Computed properties of TiNb3Cu2Al6 (R3m)

This crystal was built from Nb2CuAl3 (R-3m; itself a constructed crystal) by replacing 25% of the Nb by Ti in an ordered pattern.

The geometry is from r2SCAN (500 eV cutoff) under symmetry constraints. Values from the hybrid HSE06, PBEsol and the machine-learned potential PET-OMat-S follow a separate relaxation.

Computing times, on virtual CPUs of a shared AMD EPYC server
Method | k-points | One run
r2SCAN | 8×8×8 | 2.7 min on 1 CPU
PBEsol | 8×8×8 | 1.8 min on 1 CPU
r2SCAN+D3(BJ)-ATM | 8×8×8 | 2.1 min on 1 CPU
HSE06 | 8×8×8 | 88 s on 12 CPUs
PET-OMat-S | n/a | under 1 s on 1 CPU
One run is the wall time to compute the 12-atom cell from scratch, at fixed geometry with those k-points, plus any analysis of its bands, orbitals and charges, which differs between methods.

HSE06 tends to make a metal's bands too wide and its moments too large, so a GGA is often nearer to measurement. The density of states is a broadened average over interpolated bands, and can be 20% or more from the value at the Fermi level itself.

Trigonal, R3m (No. 160, hexagonal axes), with a = 5.126 Å, c = 23.830 Å
Al 9b (0.1669, 0.3338, 0.0836), 9b (0.5002, 0.0004, 0.2497)
Cu 3a (0, 0, 0.0000), 3a (0, 0, 0.5001)
Ti 3a (0, 0, 0.1891)
Nb 3a (0, 0, 0.6892), 3a (0, 0, 0.3116), 3a (0, 0, 0.8100)

At 0 K, r2SCAN finds no imaginary vibration at the zone centre. Its r2SCAN energy of mixing from Nb2CuAl3 and Ti2CuAl3 in the R-3m structure is +7 meV/atom.

Formation energy (eV/atom): r2SCAN gives −0.474, HSE06 gives −0.465, PBEsol gives −0.405, PET-OMat-S gives −0.395
Volume per atom (Å³): r2SCAN gives 15.06, HSE06 gives 15.05, PBEsol gives 14.87, PET-OMat-S gives 15.31
Bulk modulus (GPa): PET-OMat-S gives 137
Density of states within 0.4 eV of E_F (states/eV per atom): r2SCAN gives 0.45, HSE06 gives 0.32, PBEsol gives 0.52

It has no band gap in r2SCAN, and the states at the Fermi level are mainly Nb d and Ti d. It has none in HSE06 either.